Relaxed structures: C2/m Ti8Se3(20-1) on I-42d AgGaSe2(101)

2 cells of Ti8Se3(20-1) on 3 of AgGaSe2(101), with [010] along [11-1]; the film is strained by +2.2% and −4.6% in the plane and +1.3% along its normal. The learned potential PET-MAD placed the film on the substrate, for up to three pairs of terminations. DFT then relaxed up to 6 Å on each side of the interface, with the rest of the substrate held and the rest of the film rigid, and the same atoms of each slab alone.

The interface (30 Ag, 30 Ga, 84 Se and 64 Ti atoms), relaxed in r2SCAN+rVV10:
208
Lattice="-2.9908 6.2408 0 -14.9538 -6.2408 0 0 0 50.4" pbc="T T F"
Se -16.352 -2.275 6.502
Se -10.371 -2.275 6.502
Se -7.38 3.966 6.502
Se -13.336 -4.644 7.322
Se -10.345 1.597 7.322
Se -4.364 1.597 7.322
Ga -15.307 -0.515 7.592
Ga -9.325 -0.515 7.592
Ga -3.344 -0.515 7.592
Ga -11.962 -2.857 8.177
Ga -8.971 3.384 8.177
Ga -2.99 3.384 8.177
Se -13.319 -0.884 8.807
Se -7.338 -0.884 8.807
Se -4.347 5.357 8.807
Ag -14.793 -5.023 9.478
Ag -11.802 1.218 9.478
Ag -5.821 1.218 9.478
Se -10.681 -3.306 10.197
Se -7.69 2.935 10.197
Se -1.709 2.935 10.197
Ag -14.954 -1.395 10.817
Ag -8.972 -1.395 10.817
Ag -5.982 4.845 10.817
Se -16.449 0.619 11.672
Se -10.468 0.619 11.672
Se -4.486 0.619 11.672
Ga -11.963 -3.792 12.167
Ga -8.972 2.449 12.167
Ga -2.991 2.449 12.167
Se -13.274 -1.873 12.823
Se -7.293 -1.873 12.823
Se -4.302 4.367 12.823
Ga -14.954 -6.196 13.479
Ga -11.963 0.045 13.479
Ga -5.981 0.045 13.479
Se -10.468 -4.365 13.974
Se -7.477 1.875 13.974
Se -1.495 1.875 13.974
Ag -14.954 -2.359 14.792
Ag -8.972 -2.359 14.792
Ag -5.981 3.882 14.792
Se -16.633 -0.44 15.448
Se -10.652 -0.44 15.448
Se -4.67 -0.44 15.448
Ag -11.963 -4.762 16.104
Ag -8.972 1.478 16.104
Ag -2.991 1.478 16.104
Se -13.458 -2.756 16.922
Se -7.477 -2.756 16.922
Se -4.486 3.485 16.922
Ga -11.963 -0.925 17.417
Ga -5.981 -0.925 17.417
Ga -2.991 5.315 17.417
Se -13.274 0.993 18.073
Se -7.293 0.993 18.073
Se -1.311 0.993 18.073
Ga -14.954 -3.329 18.73
Ga -8.972 -3.329 18.73
Ga -5.981 2.912 18.73
Se -16.449 -1.499 19.224
Se -10.468 -1.499 19.224
Se -4.486 -1.499 19.224
Ag -14.954 0.508 20.042
Ag -8.972 0.508 20.042
Ag -2.991 0.508 20.042
Se -13.642 -3.815 20.698
Se -10.652 2.426 20.698
Se -4.67 2.426 20.698
Ag -11.963 -1.896 21.354
Ag -5.981 -1.896 21.354
Ag -2.991 4.345 21.354
Se -13.458 0.111 22.172
Se -7.477 0.111 22.172
Se -1.495 0.111 22.172
Ga -14.954 -4.3 22.667
Ga -11.963 1.941 22.667
Ga -5.981 1.941 22.667
Se -16.265 -2.381 23.323
Se -10.284 -2.381 23.323
Se -7.293 3.86 23.323
Ga -14.954 -0.463 23.979
Ga -8.972 -0.463 23.979
Ga -2.991 -0.463 23.979
Se -13.458 -4.873 24.474
Se -10.468 1.368 24.474
Se -4.486 1.368 24.474
Ag -11.963 -2.867 25.292
Ag -8.972 3.374 25.292
Ag -2.991 3.374 25.292
Se -13.642 -0.948 25.948
Se -7.661 -0.948 25.948
Se -4.67 5.293 25.948
Ag -12.107 1.048 26.497
Ag -6.022 1.059 26.634
Ag -14.84 -5.402 26.7
Se -1.403 2.912 27.201
Se -10.509 -3.211 27.459
Se -7.529 3.066 27.478
Ga -9.116 -1.3 27.885
Ga -14.593 -1.869 27.974
Ga -5.967 4.834 27.964
Se -10.255 0.758 28.418
Se -16.043 0.249 28.484
Ga -12.675 -3.523 28.631
Se -4.27 0.575 28.591
Ga -2.587 2.265 29.218
Ga -8.344 2.03 29.534
Se -4.449 4.114 29.719
Se -7.935 -1.932 30.026
Ag -11.657 1.82 30.634
Ag -10.479 -0.711 30.681
Ag -17.027 -0.527 30.733
Ag -15.512 -3.96 30.789
Se -13.518 -0.749 30.831
Ag -5.8 1.406 30.765
Se -11.613 -3.623 30.96
Se -4.479 -1.704 31.495
Ag -1.553 -0.15 31.748
Ti -6.762 -0.95 32.124
Ti -8.103 2.114 32.218
Se -3.094 2.858 32.383
Ti -13.445 -4.737 32.487
Ti -15.108 -1.726 32.493
Ti -9.441 -2.475 32.599
Ti -13.674 0.995 32.629
Ti -12.231 -1.961 32.685
Ti -5.501 3.57 32.772
Ti -4.03 0.459 32.865
Ti -11.044 0.607 33.078
Se -10.124 3.053 33.437
Se -8.638 -0.056 33.502
Ti -1.168 1.883 33.649
Ti -2.735 5.079 33.611
Ti -4.89 -1.96 34.105
Ti -6.361 1.161 34.055
Se -13.933 -3.049 34.313
Se -15.435 0.061 34.297
Ti -2.279 -0.604 34.706
Ti -3.798 2.512 34.813
Ti -11.582 -3.742 34.942
Ti -13.082 -0.614 34.948
Ti -10.328 -1.128 35.123
Ti -11.866 2.147 35.124
Ti -7.591 -1.484 35.388
Ti -9.127 1.664 35.432
Ti -14.371 -5.253 35.641
Ti -15.887 -2.138 35.636
Ti -4.663 0.097 36.11
Ti -6.154 3.221 36.141
Ti -1.908 1.54 36.508
Ti -3.404 4.659 36.509
Se -7.031 0.801 36.596
Se -8.516 3.92 36.616
Se -13.55 1.107 36.849
Se -12.063 -2.019 36.858
Ti -9.701 -2.722 37.398
Se -2.577 -0.742 37.37
Ti -11.188 0.395 37.384
Se -4.07 2.375 37.391
Se -14.852 -3.536 37.606
Se -16.347 -0.415 37.606
Ti -12.515 -4.245 38.24
Ti -14.01 -1.125 38.24
Ti -8.746 -0.222 38.165
Ti -10.242 2.898 38.165
Ti -4.477 -1.784 38.912
Ti -0.504 0.426 38.861
Ti -5.973 1.337 38.912
Ti -1.999 3.546 38.861
Ti -3.316 0.825 39.218
Ti -4.811 3.945 39.218
Ti -11.471 -1.695 39.413
Ti -12.966 1.425 39.413
Se -6.827 -1.113 39.565
Se -8.323 2.007 39.565
Ti -14.245 -3.178 40.177
Ti -9.049 -2.357 40.233
Ti -15.741 -0.057 40.177
Ti -10.544 0.763 40.233
Se -1.52 1.832 40.737
Se -3.015 4.953 40.737
Ti -11.842 -3.849 41.09
Ti -13.338 -0.729 41.09
Ti -5.083 -0.142 41.256
Ti -6.579 2.978 41.256
Ti -2.333 -0.6 41.538
Ti -7.949 0.206 41.473
Ti -3.828 2.52 41.538
Ti -9.445 3.326 41.473
Ti -14.538 -5.308 42.029
Ti -16.033 -2.187 42.029
Ti -10.851 -1.337 42.287
Ti -12.346 1.783 42.287
Se -8.466 -2.022 42.844
Se -9.961 1.099 42.844
Ti -13.592 -2.772 43.012
Ti -15.088 0.349 43.012
Se -4.144 -1.598 43.252
Se -5.639 1.522 43.252
Ti -6.456 -0.818 43.577
Ti -7.952 2.302 43.577
Se -11.312 -3.548 43.704
Se -12.807 -0.428 43.704
Ti -3.295 0.758 43.686
Ti -4.79 3.878 43.686
Se -0.947 -0.039 43.954
Se -2.443 3.081 43.954

The strained slab of C2/m Ti8Se3(20-1) alone (24 Se and 64 Ti atoms), relaxed in r2SCAN+rVV10:
88
Lattice="-2.9908 6.2408 0 -14.9538 -6.2408 0 0 0 25.6" pbc="T T F"
Ti -6.397 -0.944 6.991
Ti -7.893 2.178 6.991
Ti -13.547 -4.764 7.14
Ti -15.038 -1.645 7.141
Ti -12.269 -2.098 7.259
Ti -13.77 1.035 7.259
Ti -9.606 -2.605 7.645
Ti -3.925 0.442 7.589
Ti -11.105 0.513 7.647
Ti -5.421 3.563 7.589
Se -8.594 -0.106 7.997
Se -10.089 3.014 7.998
Ti -1.247 1.968 8.263
Ti -2.743 5.089 8.262
Ti -4.8 -1.97 8.745
Ti -6.295 1.15 8.744
Se -13.961 -3.044 8.953
Se -15.457 0.076 8.951
Ti -2.225 -0.568 9.361
Ti -3.721 2.553 9.361
Ti -11.585 -3.728 9.504
Ti -13.08 -0.607 9.501
Ti -10.319 -1.048 9.73
Ti -11.814 2.072 9.731
Ti -7.566 -1.486 9.994
Ti -9.061 1.634 9.994
Ti -14.387 -5.242 10.274
Ti -15.882 -2.121 10.274
Ti -4.625 0.106 10.775
Ti -6.121 3.226 10.775
Ti -1.883 1.561 11.127
Ti -3.378 4.681 11.127
Se -7.005 0.791 11.232
Se -8.501 3.911 11.232
Se -12.042 -2.007 11.465
Se -13.537 1.113 11.465
Ti -9.679 -2.719 12
Se -2.549 -0.732 12.007
Ti -11.174 0.402 12
Se -4.045 2.389 12.007
Se -14.83 -3.526 12.233
Se -16.325 -0.406 12.233
Ti -8.725 -0.213 12.792
Ti -10.22 2.908 12.792
Ti -12.493 -4.236 12.867
Ti -13.989 -1.116 12.867
Ti -4.455 -1.774 13.539
Ti -0.482 0.435 13.488
Ti -5.951 1.346 13.539
Ti -1.977 3.556 13.488
Ti -3.294 0.834 13.845
Ti -4.79 3.955 13.845
Ti -11.449 -1.686 14.04
Ti -12.944 1.435 14.04
Se -6.805 -1.103 14.191
Se -8.301 2.017 14.191
Ti -14.223 -3.168 14.804
Ti -15.719 -0.048 14.804
Ti -9.027 -2.348 14.86
Ti -10.523 0.773 14.86
Se -1.498 1.842 15.364
Se -2.993 4.962 15.364
Ti -11.82 -3.84 15.717
Ti -13.316 -0.72 15.717
Ti -5.061 -0.133 15.883
Ti -6.557 2.988 15.883
Ti -7.927 0.216 16.1
Ti -9.423 3.336 16.1
Ti -2.311 -0.591 16.165
Ti -3.807 2.53 16.165
Ti -14.516 -5.298 16.656
Ti -16.012 -2.178 16.656
Ti -10.829 -1.328 16.914
Ti -12.325 1.793 16.914
Se -8.444 -2.012 17.471
Se -9.939 1.108 17.471
Ti -13.57 -2.762 17.639
Ti -15.066 0.358 17.639
Se -4.122 -1.589 17.879
Se -5.617 1.532 17.879
Ti -6.434 -0.809 18.204
Ti -7.93 2.312 18.204
Se -11.29 -3.538 18.331
Se -12.785 -0.418 18.331
Ti -3.273 0.767 18.313
Ti -4.768 3.888 18.313
Se -0.926 -0.029 18.581
Se -2.421 3.091 18.581

The interface (30 Ag, 30 Ga, 84 Se and 64 Ti atoms), relaxed in r2SCAN+rVV10:
208
Lattice="-2.9908 6.2408 0 -14.9538 -6.2408 0 0 0 51.2" pbc="T T F"
Se -14.061 0.16 6.848
Se -8.079 0.16 6.848
Se -2.098 0.16 6.848
Ag -12.154 -1.287 7.394
Ag -6.172 -1.287 7.394
Ag -3.182 4.954 7.394
Ag -15.261 -4.776 8.181
Ag -12.27 1.465 8.181
Ag -6.289 1.465 8.181
Se -16.313 -2.357 8.674
Se -10.332 -2.358 8.674
Se -7.341 3.883 8.674
Ga -14.873 -0.385 9.01
Ga -8.891 -0.385 9.01
Ga -2.91 -0.385 9.01
Se -13.243 -4.753 9.783
Se -10.252 1.488 9.783
Se -4.271 1.488 9.783
Ga -11.958 -2.797 10.424
Ga -8.967 3.444 10.424
Ga -2.985 3.444 10.424
Se -13.462 -0.981 10.908
Se -7.48 -0.981 10.908
Se -4.489 5.259 10.908
Ag -14.954 -5.225 11.729
Ag -11.963 1.016 11.729
Ag -5.981 1.016 11.729
Se -10.652 -3.307 12.386
Se -7.661 2.934 12.386
Se -1.679 2.934 12.386
Ag -14.954 -1.388 13.042
Ag -8.972 -1.388 13.042
Ag -5.981 4.853 13.042
Se -16.449 0.619 13.86
Se -10.468 0.619 13.86
Se -4.486 0.619 13.86
Ga -11.963 -3.792 14.354
Ga -8.972 2.449 14.354
Ga -2.991 2.449 14.354
Se -13.274 -1.873 15.011
Se -7.293 -1.873 15.011
Se -4.302 4.367 15.011
Ga -14.954 -6.196 15.667
Ga -11.963 0.045 15.667
Ga -5.981 0.045 15.667
Se -10.468 -4.365 16.162
Se -7.477 1.875 16.162
Se -1.495 1.875 16.162
Ag -14.954 -2.359 16.979
Ag -8.972 -2.359 16.979
Ag -5.981 3.882 16.979
Se -16.633 -0.44 17.636
Se -10.652 -0.44 17.636
Se -4.67 -0.44 17.636
Ag -11.963 -4.762 18.292
Ag -8.972 1.478 18.292
Ag -2.991 1.478 18.292
Se -13.458 -2.756 19.109
Se -7.477 -2.756 19.109
Se -4.486 3.485 19.109
Ga -11.963 -0.925 19.604
Ga -5.981 -0.925 19.604
Ga -2.991 5.315 19.604
Se -13.274 0.993 20.26
Se -7.293 0.993 20.26
Se -1.311 0.993 20.26
Ga -14.954 -3.329 20.917
Ga -8.972 -3.329 20.917
Ga -5.981 2.912 20.917
Se -16.449 -1.499 21.412
Se -10.468 -1.499 21.412
Se -4.486 -1.499 21.412
Ag -14.954 0.508 22.229
Ag -8.972 0.508 22.229
Ag -2.991 0.508 22.229
Se -13.642 -3.815 22.885
Se -10.652 2.426 22.885
Se -4.67 2.426 22.885
Ag -11.963 -1.896 23.542
Ag -5.981 -1.896 23.542
Ag -2.991 4.345 23.542
Se -13.458 0.111 24.359
Se -7.477 0.111 24.359
Se -1.495 0.111 24.359
Ga -14.954 -4.3 24.854
Ga -11.963 1.941 24.854
Ga -5.981 1.941 24.854
Se -16.265 -2.381 25.51
Se -10.284 -2.381 25.51
Se -7.293 3.86 25.51
Ga -14.954 -0.463 26.167
Ga -8.972 -0.463 26.167
Ga -2.991 -0.463 26.167
Se -13.458 -4.873 26.661
Se -10.468 1.368 26.661
Se -4.486 1.368 26.661
Ag -9.201 3.541 27.281
Ag -11.764 -3.035 27.6
Ag -2.98 3.453 27.561
Se -13.395 -0.879 28.028
Se -7.771 -0.851 28.133
Se -4.829 5.191 28.213
Ag -15.048 -5.482 28.664
Ag -12.354 1.519 28.671
Ag -5.782 0.891 28.826
Se -7.545 2.758 29.151
Se -16.184 -3.269 29.577
Ga -14.826 -1.351 29.895
Ga -9.406 -1.147 29.866
Se -10.771 -3.057 30.139
Ga -5.897 4.184 30.327
Se -16.163 0.482 30.539
Se -4.65 -0.183 30.831
Se -10.529 0.799 30.933
Ga -7.956 1.994 31.318
Se -7.668 -1.862 31.458
Ga -2.442 3.14 31.683
Se -0.956 0.046 31.996
Ga -12.466 -4.516 32.498
Se -14.148 -1.458 32.559
Ti -3.207 0.761 32.592
Ti -9.991 -3.073 32.733
Ti -4.604 3.906 32.676
Ti -8.701 -0.187 33.039
Ti -11.671 -0.081 33.002
Ti -16.751 -0.796 33.062
Ti -5.905 -0.636 33.1
Ti -10.086 2.613 33.059
Ti -15.203 -3.974 33.161
Ti -7.489 2.281 33.739
Se -3.603 -1.447 33.933
Se -5.03 1.712 34.012
Ti -12.552 -2.581 34.142
Ti -14.059 0.52 34.245
Ti -2.66 2.958 34.45
Ti -1.242 -0.205 34.578
Se -10.34 -1.365 34.681
Se -11.887 1.819 34.684
Ti -13.606 -5.097 35.102
Ti -15.13 -1.998 35.156
Ti -8.03 -2.046 35.382
Ti -9.54 1.072 35.358
Ti -6.719 0.528 35.6
Ti -8.323 3.947 35.616
Ti -3.973 0.254 35.868
Ti -5.553 3.422 35.922
Ti -10.763 -3.509 36.117
Ti -12.228 -0.396 36.11
Ti -1.048 1.834 36.54
Ti -2.537 4.948 36.557
Ti -13.256 -2.971 36.97
Ti -14.737 0.138 36.955
Se -3.42 2.545 37.03
Se -1.906 -0.586 37.076
Se -8.486 -0.309 37.301
Se -9.966 2.818 37.294
Se -13.923 -5.257 37.808
Se -15.421 -2.142 37.819
Ti -7.587 2.121 37.798
Ti -6.114 -0.994 37.866
Se -11.249 -1.809 38.057
Se -12.744 1.311 38.057
Ti -5.143 1.504 38.616
Ti -6.638 4.625 38.616
Ti -8.912 -2.519 38.691
Ti -10.407 0.601 38.691
Ti -11.854 -4.089 39.312
Ti -13.35 -0.968 39.312
Ti -0.874 -0.057 39.363
Ti -2.37 3.063 39.363
Ti -14.666 -3.69 39.669
Ti -16.162 -0.569 39.669
Ti -7.868 0.031 39.864
Ti -9.363 3.152 39.864
Se -3.224 0.613 40.015
Se -4.719 3.734 40.015
Ti -10.642 -1.451 40.628
Ti -12.137 1.669 40.628
Ti -5.446 -0.631 40.684
Ti -6.941 2.49 40.684
Se -12.87 -2.682 41.188
Se -14.366 0.438 41.188
Ti -8.239 -2.123 41.541
Ti -9.735 0.997 41.541
Ti -1.48 1.584 41.707
Ti -2.975 4.704 41.707
Ti -2.851 -1.188 41.924
Ti -4.346 1.932 41.924
Ti -13.684 -5.115 41.989
Ti -15.179 -1.994 41.989
Ti -10.935 -3.581 42.48
Ti -12.43 -0.461 42.48
Ti -7.248 0.389 42.738
Ti -8.743 3.509 42.738
Se -4.863 -0.296 43.295
Se -6.358 2.825 43.295
Ti -9.989 -1.046 43.463
Ti -11.485 2.075 43.463
Se -0.54 0.128 43.703
Se -2.036 3.248 43.703
Ti -2.853 0.908 44.028
Ti -4.348 4.029 44.028
Ti -14.645 -3.757 44.137
Ti -16.141 -0.636 44.137
Se -7.708 -1.822 44.155
Se -9.204 1.299 44.155
Se -12.298 -4.553 44.405
Se -13.793 -1.433 44.405

The interface (30 Ag, 30 Ga, 84 Se and 64 Ti atoms), relaxed in r2SCAN+rVV10:
208
Lattice="-2.9908 6.2408 0 -14.9538 -6.2408 0 0 0 51.2" pbc="T T F"
Se -14.061 0.16 6.677
Se -8.079 0.16 6.677
Se -2.098 0.16 6.677
Ag -12.154 -1.287 7.223
Ag -6.172 -1.287 7.223
Ag -3.182 4.954 7.223
Ag -15.261 -4.776 8.011
Ag -12.27 1.465 8.011
Ag -6.289 1.465 8.011
Se -16.313 -2.357 8.504
Se -10.332 -2.358 8.504
Se -7.341 3.883 8.504
Ga -14.873 -0.385 8.839
Ga -8.891 -0.385 8.839
Ga -2.91 -0.385 8.839
Se -13.243 -4.753 9.612
Se -10.252 1.488 9.612
Se -4.271 1.488 9.612
Ga -11.958 -2.797 10.254
Ga -8.967 3.444 10.254
Ga -2.985 3.444 10.254
Se -13.462 -0.981 10.738
Se -7.48 -0.981 10.738
Se -4.489 5.259 10.738
Ag -14.954 -5.225 11.559
Ag -11.963 1.016 11.559
Ag -5.981 1.016 11.559
Se -10.652 -3.307 12.215
Se -7.661 2.934 12.215
Se -1.679 2.934 12.215
Ag -14.954 -1.388 12.871
Ag -8.972 -1.388 12.871
Ag -5.981 4.853 12.871
Se -16.449 0.619 13.689
Se -10.468 0.619 13.689
Se -4.486 0.619 13.689
Ga -11.963 -3.792 14.184
Ga -8.972 2.449 14.184
Ga -2.991 2.449 14.184
Se -13.274 -1.873 14.84
Se -7.293 -1.873 14.84
Se -4.302 4.367 14.84
Ga -14.954 -6.196 15.496
Ga -11.963 0.045 15.496
Ga -5.981 0.045 15.496
Se -10.468 -4.365 15.991
Se -7.477 1.875 15.991
Se -1.495 1.875 15.991
Ag -14.954 -2.359 16.808
Ag -8.972 -2.359 16.808
Ag -5.981 3.882 16.808
Se -16.633 -0.44 17.465
Se -10.652 -0.44 17.465
Se -4.67 -0.44 17.465
Ag -11.963 -4.762 18.121
Ag -8.972 1.478 18.121
Ag -2.991 1.478 18.121
Se -13.458 -2.756 18.939
Se -7.477 -2.756 18.939
Se -4.486 3.485 18.939
Ga -11.963 -0.925 19.433
Ga -5.981 -0.925 19.433
Ga -2.991 5.315 19.433
Se -13.274 0.993 20.09
Se -7.293 0.993 20.09
Se -1.311 0.993 20.09
Ga -14.954 -3.329 20.746
Ga -8.972 -3.329 20.746
Ga -5.981 2.912 20.746
Se -16.449 -1.499 21.241
Se -10.468 -1.499 21.241
Se -4.486 -1.499 21.241
Ag -14.954 0.508 22.058
Ag -8.972 0.508 22.058
Ag -2.991 0.508 22.058
Se -13.642 -3.815 22.715
Se -10.652 2.426 22.715
Se -4.67 2.426 22.715
Ag -11.963 -1.896 23.371
Ag -5.981 -1.896 23.371
Ag -2.991 4.345 23.371
Se -13.458 0.111 24.189
Se -7.477 0.111 24.189
Se -1.495 0.111 24.189
Ga -14.954 -4.3 24.683
Ga -11.963 1.941 24.683
Ga -5.981 1.941 24.683
Se -16.265 -2.381 25.34
Se -10.284 -2.381 25.34
Se -7.293 3.86 25.34
Ga -14.954 -0.463 25.996
Ga -8.972 -0.463 25.996
Ga -2.991 -0.463 25.996
Se -13.458 -4.873 26.491
Se -10.468 1.368 26.491
Se -4.486 1.368 26.491
Ag -11.679 -3.091 27.512
Ag -2.791 3.287 27.468
Ag -8.727 3.295 27.599
Se -13.574 -1.148 27.908
Se -7.627 -0.913 27.919
Se -4.845 4.981 27.882
Ag -12.48 1.18 28.196
Ag -6.484 1.463 28.274
Ag -14.902 -5.826 28.429
Se -16.084 -3.625 29.379
Ga -9.22 -1.31 29.692
Ga -3.291 -0.61 29.781
Se -10.412 -3.369 29.89
Ga -14.746 -1.684 29.993
Se -5.221 -1.982 30.2
Se -10.638 0.569 30.189
Se -16.257 0.113 30.595
Ga -2.826 1.59 30.831
Se -5.82 1.712 30.782
Se -4.21 4.632 31
Se -12.92 -1.806 31.891
Ga -14.638 1.238 31.964
Se -8.303 -1.404 32.11
Ga -9.707 1.782 32.071
Ti -7.337 3.171 32.346
Ti -5.785 -0.252 32.35
Ti -10.796 -0.673 32.516
Ti -9.428 -3.863 32.62
Ti -2.678 -0.348 32.702
Ti -4.298 2.814 32.679
Ti -2.867 5.615 32.815
Ti -1.623 2.282 33.035
Se -14.156 -4.517 33.548
Se -15.622 -1.53 33.6
Ti -6.827 -2.581 33.754
Ti -8.306 0.512 33.782
Ti -11.954 -3.2 33.933
Ti -13.341 -0.246 33.925
Se -6.104 1.748 34.229
Se -4.583 -1.351 34.274
Ti -9.428 -2 34.648
Ti -10.887 1.111 34.627
Ti -3.746 1.05 34.907
Ti -5.266 4.172 34.947
Ti -1.009 0.582 35.12
Ti -2.566 3.744 35.096
Ti -16.25 0.193 35.452
Ti -14.783 -2.96 35.554
Ti -6.493 -0.439 35.672
Ti -8.009 2.693 35.662
Ti -13.269 1.788 36.038
Ti -11.79 -1.336 36.071
Ti -7.528 -3.006 36.523
Ti -9.01 0.104 36.508
Se -12.615 -3.748 36.574
Se -14.121 -0.62 36.576
Se -2.728 -0.339 36.846
Se -4.227 2.772 36.837
Se -9.71 -2.186 37.339
Se -11.197 0.941 37.337
Ti -1.85 2.079 37.358
Ti -3.344 5.198 37.352
Se -5.506 -1.851 37.613
Se -7.005 1.271 37.614
Ti -14.358 -4.773 38.158
Ti -15.853 -1.653 38.158
Ti -4.668 0.565 38.233
Ti -6.164 3.685 38.233
Ti -11.584 -3.214 38.906
Ti -7.611 -1.005 38.855
Ti -13.08 -0.094 38.906
Ti -9.106 2.116 38.855
Ti -10.403 -0.601 39.204
Ti -11.898 2.52 39.204
Ti -2.159 -0.015 39.408
Ti -3.654 3.106 39.408
Se -13.934 -2.541 39.565
Se -15.43 0.58 39.565
Ti -4.905 -1.485 40.19
Ti -6.4 1.635 40.19
Ti -1.209 2.458 40.167
Ti -2.704 5.579 40.167
Se -7.129 -2.724 40.749
Se -8.624 0.397 40.749
Ti -4.011 0.964 41.123
Ti -5.506 4.084 41.123
Ti -12.171 -1.585 41.204
Ti -13.667 1.535 41.204
Ti -13.463 -4.275 41.506
Ti -9.463 -2.058 41.524
Ti -14.958 -1.155 41.506
Ti -10.959 1.063 41.524
Ti -6.704 -0.505 42.08
Ti -8.199 2.616 42.08
Ti -1.513 0.369 42.262
Ti -3.008 3.49 42.262
Se -15.584 -3.429 42.675
Se -17.079 -0.309 42.675
Ti -4.224 -1.065 43.016
Ti -5.72 2.056 43.016
Se -11.347 -3.118 43.141
Se -12.843 0.002 43.141
Ti -10.498 -0.747 43.669
Ti -11.993 2.373 43.669
Ti -13.613 -2.34 43.847
Ti -15.108 0.78 43.847
Se -3.408 1.304 43.767
Se -4.904 4.424 43.767
Se -8.147 -1.538 43.941
Se -9.642 1.582 43.941
Ti -14.664 -4.863 44.503
Ti -16.159 -1.743 44.503

The strained slab of C2/m Ti8Se3(20-1) alone (24 Se and 64 Ti atoms), relaxed in r2SCAN+rVV10:
88
Lattice="-2.9908 6.2408 0 -14.9538 -6.2408 0 0 0 25.6" pbc="T T F"
Ti -5.622 0.101 6.772
Ti -7.123 3.218 6.772
Ti -2.836 -0.352 6.949
Ti -4.338 2.781 6.95
Ti -12.364 2.254 7.234
Ti -10.875 -0.868 7.254
Ti -1.662 2.265 7.323
Ti -3.154 5.387 7.32
Se -14.093 -4.602 7.666
Se -15.588 -1.481 7.667
Ti -6.824 -2.543 7.898
Ti -8.319 0.576 7.898
Ti -11.818 -3.32 8.327
Ti -13.323 -0.176 8.326
Se -4.591 -1.321 8.588
Se -6.086 1.8 8.588
Ti -9.326 -1.979 8.989
Ti -10.824 1.147 8.991
Ti -3.728 1.1 9.155
Ti -5.225 4.22 9.159
Ti -0.967 0.663 9.377
Ti -2.462 3.783 9.378
Ti -14.691 -2.919 9.668
Ti -16.188 0.201 9.67
Ti -6.524 -0.402 9.905
Ti -8.02 2.718 9.905
Ti -11.748 -1.33 10.34
Ti -13.243 1.791 10.35
Ti -7.503 -2.978 10.745
Ti -8.999 0.142 10.742
Se -12.604 -3.743 10.845
Se -14.099 -0.623 10.845
Se -2.701 -0.302 11.101
Se -4.196 2.817 11.101
Se -9.666 -2.148 11.631
Se -11.161 0.971 11.631
Ti -1.827 2.109 11.614
Ti -3.323 5.229 11.614
Se -5.493 -1.816 11.87
Se -6.988 1.304 11.869
Ti -14.336 -4.744 12.422
Ti -15.831 -1.624 12.422
Ti -4.646 0.594 12.497
Ti -6.142 3.714 12.497
Ti -7.589 -0.976 13.118
Ti -9.084 2.144 13.118
Ti -11.562 -3.185 13.169
Ti -13.058 -0.065 13.169
Ti -8.885 -3.692 13.467
Ti -10.381 -0.572 13.467
Ti -2.137 0.014 13.671
Ti -3.632 3.134 13.671
Se -13.912 -2.512 13.828
Se -15.408 0.608 13.828
Ti -16.14 -3.754 14.43
Ti -17.636 -0.634 14.43
Ti -4.883 -1.457 14.453
Ti -6.378 1.664 14.453
Se -7.107 -2.695 15.012
Se -8.602 0.425 15.012
Ti -3.988 0.992 15.387
Ti -5.484 4.113 15.387
Ti -12.149 -1.557 15.468
Ti -13.645 1.564 15.468
Ti -13.441 -4.247 15.77
Ti -9.441 -2.029 15.788
Ti -14.936 -1.126 15.77
Ti -10.937 1.091 15.788
Ti -6.682 -0.476 16.344
Ti -8.177 2.644 16.344
Ti -1.491 0.398 16.526
Ti -2.986 3.518 16.526
Se -15.562 -3.401 16.939
Se -17.057 -0.28 16.939
Ti -4.202 -1.036 17.279
Ti -5.698 2.084 17.279
Se -11.325 -3.09 17.405
Se -12.821 0.031 17.405
Ti -10.476 -0.719 17.932
Ti -11.971 2.402 17.932
Se -3.386 1.332 18.03
Se -4.882 4.453 18.03
Ti -13.591 -2.311 18.11
Ti -15.086 0.809 18.11
Se -8.125 -1.509 18.205
Se -9.62 1.611 18.205
Ti -14.642 -4.835 18.767
Ti -16.137 -1.714 18.767
